Relaxed crystal structures

Sr7Tc8O24 (Pm-3m), relaxed in r2SCAN:
{"group": "Pm-3m", "cell": {"a": 7.868}, "sites": [["Sr", "1b", 0.5, 0.5, 0.5], ["Sr", "3c", 0, 0.5, 0.5], ["Sr", "3d", 0.5, 0, 0], ["Tc", "8g", 0.2475, 0.2475, 0.2475], ["O", "12i", 0, 0.2561, 0.2561], ["O", "12j", 0.5, 0.2504, 0.2504]]}

Sr7Tc9O27 (P-31m), relaxed in r2SCAN:
{"group": "P-31m", "cell": {"a": 9.571, "c": 6.784}, "sites": [["Sr", "1b", 0, 0, 0.5], ["Sr", "6k", 0.3363, 0, 0.8247], ["Tc", "1a", 0, 0, 0], ["Tc", "2c", "1/3", "2/3", 0], ["Tc", "6k", 0.3372, 0, 0.3361], ["O", "6k", 0.1672, 0, 0.1673], ["O", "3g", 0.5, 0, 0.5], ["O", "6j", 0.1631, 0.8369, 0.5], ["O", "12l", 0.5033, 0.667, 0.1598]]}

Sr2V5O9 (P4/mmm), relaxed in r2SCAN:
{"group": "P4/mmm", "cell": {"a": 3.87, "c": 11.579}, "sites": [["Sr", "2h", 0.5, 0.5, 0.1647], ["V", "1a", 0, 0, 0], ["V", "2g", 0, 0, 0.3332], ["V", "2e", 0, 0.5, 0.5], ["O", "2f", 0, 0.5, 0], ["O", "2g", 0, 0, 0.1659], ["O", "4i", 0, 0.5, 0.3328], ["O", "1d", 0.5, 0.5, 0.5]]}

Sr4Cr3O10 (I4/mmm), relaxed in r2SCAN:
{"group": "I4/mmm", "cell": {"a": 3.803, "c": 27.816}, "sites": [["Sr", "4e", 0, 0, 0.5679], ["Sr", "4e", 0, 0, 0.7022], ["Cr", "2a", 0, 0, 0], ["Cr", "4e", 0, 0, 0.1388], ["O", "4c", 0, 0.5, 0], ["O", "8g", 0, 0.5, 0.1372], ["O", "4e", 0, 0, 0.0669], ["O", "4e", 0, 0, 0.2081]]}

Sr2CrO4 (I4/mmm), relaxed in r2SCAN:
{"group": "I4/mmm", "cell": {"a": 3.769, "c": 12.66}, "sites": [["Sr", "4e", 0, 0, 0.3538], ["Cr", "2a", 0, 0, 0], ["O", "4c", 0, 0.5, 0], ["O", "4e", 0, 0, 0.1568]]}

Sr2CrO4 (I4/mmm), relaxed in r2SCANh:
{"group": "I4/mmm", "cell": {"a": 3.827, "c": 12.36}, "sites": [["Sr", "4e", 0, 0, 0.3577], ["Cr", "2a", 0, 0, 0], ["O", "4c", 0, 0.5, 0], ["O", "4e", 0, 0, 0.1546]]}
